Relaxed surfaces of CuV2O6 (P-1)

Miller indices refer to the conventional cell with roughly a = 3.5 Å, b = 4.9 Å, c = 6.5 Å, alpha = 110.0°, beta = 92.2°, gamma = 70.5°. A slab's termination, or an adsorbate's site, needn't be the most stable one. Unless it was free, the lattice is the bulk crystal's, which may come from another functional.

A (011) slab (3 Cu, 18 O and 6 V atoms, net moment 3 μB), relaxed in r2SCAN:
27
Lattice="3.5922 0 0 1.7708 8.9232 0 0 0 25.6176" pbc="T T F"
O 1.054 0.505 8.117
O 1.009 4.729 9.265
O 2.844 6.744 9.563
V 2.82 8.819 9.564
O 4.619 8.266 9.761
V 4.681 6.269 9.945
Cu 0.987 3.121 10.185
O 0.995 1.306 10.63
O 2.766 3.433 11.106
O 4.747 6.001 11.576
O 2.75 8.123 12.112
O 2.741 1.148 12.695
V 0.931 0.715 12.798
V 2.751 3.216 12.819
Cu 2.727 6.427 12.809
O 0.942 2.783 12.922
O 2.703 4.731 13.505
O 4.298 6.853 14.042
O 0.916 0.498 14.512
O 2.687 2.625 14.988
Cu 2.696 0.81 15.433
V 4.365 6.585 15.672
O 4.427 4.588 15.857
V 2.634 4.035 16.054
O 2.61 6.11 16.054
O 4.445 8.125 16.353
O 2.629 3.426 17.5
